Relaxed surfaces of O6Ba2Os (Fm-3m)

Miller indices refer to the conventional cell with roughly a = 8.3 Å. A slab's termination, or an adsorbate's site, needn't be the most stable one. Unless it was free, the lattice is the bulk crystal's, which may come from another functional.

A (111) slab (6 Ba, 18 O and 3 Os atoms), relaxed in r2SCAN:
27
Lattice="5.8052 0 0 -2.9026 5.0274 0 0 0 27.6498" pbc="T T F"
O 0 1.538 8.011
O -1.57 4.258 8.011
O 1.57 4.258 8.011
Ba 2.903 1.676 8.16
Os 0 0 8.981
O 1.296 0.748 10.119
O 4.509 0.748 10.119
O 2.903 3.531 10.119
Ba 0 3.352 10.332
Ba 0 0 12.589
O -1.305 2.598 12.757
O 1.305 2.598 12.757
O 0 4.859 12.757
Os 0 3.352 13.825
O 0 1.845 14.893
O -1.305 4.105 14.893
O 1.305 4.105 14.893
Ba 2.903 1.676 15.061
Ba 0 3.352 17.318
O 1.606 0.927 17.531
O 4.199 0.927 17.531
O 2.903 3.173 17.531
Os 2.903 1.676 18.668
Ba 0 0 19.49
O 2.903 0.137 19.639
O 1.57 2.445 19.639
O 4.235 2.445 19.639

A (221) slab (16 Ba, 48 O and 8 Os atoms), relaxed in r2SCAN:
72
Lattice="5.8052 0 0 0 17.4156 0 0 0 27.8407" pbc="T T F"
O 1.397 1.578 7.922
O 4.409 1.578 7.922
O 0 3.72 8.572
Ba 2.903 3.864 8.727
Os 0 1.94 8.964
O 1.57 6.346 9.299
O 4.235 6.346 9.299
O 0 0.294 9.756
O 2.903 8.567 9.913
Ba 2.903 0.318 9.963
Ba 0 8.625 10.066
O 1.295 2.42 10.363
O 4.51 2.42 10.363
Os 2.903 6.83 10.443
O 1.331 11.172 10.604
O 4.474 11.172 10.604
O 2.903 5.086 11.144
Ba 0 4.765 11.21
O 0 13.389 11.262
Ba 2.903 13.445 11.435
O 1.606 7.246 11.736
O 4.199 7.246 11.736
Os 0 11.637 11.742
O 1.641 16.01 11.884
O 4.164 16.01 11.884
O 0 9.893 12.442
Ba 0 1.045 12.474
O 2.903 0.801 12.63
Ba 2.903 9.646 12.684
O 1.298 12.042 13.054
O 4.507 12.042 13.054
Os 2.903 16.445 13.171
O 1.336 3.475 13.477
O 4.469 3.475 13.477
Ba 2.903 5.853 13.836
O 2.903 14.699 13.806
O 0 5.619 14.034
Ba 0 14.466 14.005
O 1.566 16.843 14.364
O 4.239 16.843 14.364
Os 0 3.874 14.669
O 1.605 8.276 14.786
O 4.2 8.276 14.786
O 0 2.101 15.21
Ba 0 10.672 15.156
Ba 2.903 1.857 15.367
O 2.903 10.425 15.399
O 1.261 4.308 15.957
O 4.544 4.308 15.957
Os 2.903 8.681 16.098
O 1.296 13.073 16.105
O 4.509 13.073 16.105
Ba 0 6.873 16.406
O 2.903 6.929 16.579
Ba 2.903 15.553 16.631
O 0 15.232 16.697
O 1.572 9.146 17.236
O 4.234 9.146 17.236
Os 0 13.488 17.398
O 1.608 0.482 17.477
O 4.198 0.482 17.477
Ba 2.903 11.693 17.775
Ba 0 2.584 17.878
O 0 11.751 17.928
O 2.903 2.609 18.085
O 1.332 13.972 18.542
O 4.473 13.972 18.542
Os 2.903 0.963 18.877
Ba 0 16.454 19.114
O 2.903 16.598 19.269
O 1.506 1.325 19.919
O 4.299 1.325 19.919

A (331) slab (12 Ba, 36 O and 6 Os atoms), relaxed in r2SCAN:
54
Lattice="5.8052 0 0 2.9026 12.6521 0 0 0 27.7596" pbc="T T F"
O 1.398 1.101 7.923
O 4.408 1.101 7.923
O 5.805 3.161 8.796
Os 5.805 1.348 8.997
Ba 2.903 3.282 8.956
O 2.903 12.28 9.608
O 1.571 5.693 9.799
O 4.234 5.693 9.799
Ba 5.805 12.282 9.821
O 1.295 1.677 10.438
O 4.51 1.677 10.438
O 2.903 7.833 10.659
Ba 5.805 7.863 10.835
Os 2.903 6.047 10.988
Ba 5.805 3.908 11.531
O 2.903 4.24 11.499
O 4.542 10.367 11.556
O 7.068 10.367 11.556
O 1.606 6.321 12.321
O 4.199 6.321 12.321
Ba 5.805 0.083 12.394
O 5.805 12.483 12.525
Os 5.805 10.664 12.881
O 5.805 8.864 13.331
Ba 2.903 8.616 13.506
O 1.335 2.38 13.648
O 4.47 2.38 13.648
O 4.47 10.938 14.111
O 7.14 10.938 14.111
Ba 2.903 4.702 14.253
O 5.805 4.455 14.429
Os 5.805 2.654 14.878
O 5.805 0.836 15.235
Ba 2.903 0.582 15.366
O 1.606 6.997 15.438
O 4.199 6.997 15.438
O 1.263 2.951 16.203
O 4.542 2.951 16.203
Ba 5.805 9.41 16.229
O 2.903 9.078 16.26
Os 2.903 7.271 16.771
Ba 5.805 5.455 16.925
O 2.903 5.485 17.101
O 4.51 11.641 17.321
O 7.1 11.641 17.321
Ba 5.805 1.036 17.938
O 4.234 7.625 17.96
O 7.376 7.625 17.96
O 2.903 1.038 18.152
Ba 2.903 10.036 18.804
Os 5.805 11.97 18.763
O 5.805 10.157 18.963
O 4.408 12.217 19.836
O 7.203 12.217 19.836

A (110) slab (8 Ba, 24 O and 4 Os atoms), relaxed in r2SCAN:
36
Lattice="5.8052 0 0 0 8.2098 0 0 0 27.1198" pbc="T T F"
O 1.397 0 7.931
O 4.408 0 7.931
Os 0 0 9.032
O 0 1.812 9.246
O 0 6.398 9.246
Ba 2.903 1.871 9.454
Ba 2.903 6.339 9.454
O 1.295 0 10.514
O 4.51 0 10.514
O 1.639 4.105 10.727
O 4.166 4.105 10.727
Ba 0 1.976 12.059
O 2.903 2.252 12.131
Os 2.903 4.105 12.096
O 2.903 5.958 12.131
Ba 0 6.234 12.059
O 1.564 4.105 13.341
O 4.241 4.105 13.341
O 1.338 0 13.778
O 4.467 0 13.778
Os 0 0 15.024
O 0 1.853 14.989
O 0 6.357 14.989
Ba 2.903 2.129 15.061
Ba 2.903 6.081 15.061
O 1.263 0 16.393
O 4.542 0 16.393
O 1.608 4.105 16.606
O 4.197 4.105 16.606
Ba 0 2.234 17.666
Ba 0 5.976 17.666
O 2.903 2.293 17.874
O 2.903 5.917 17.874
Os 2.903 4.105 18.088
O 1.506 4.105 19.188
O 4.3 4.105 19.188
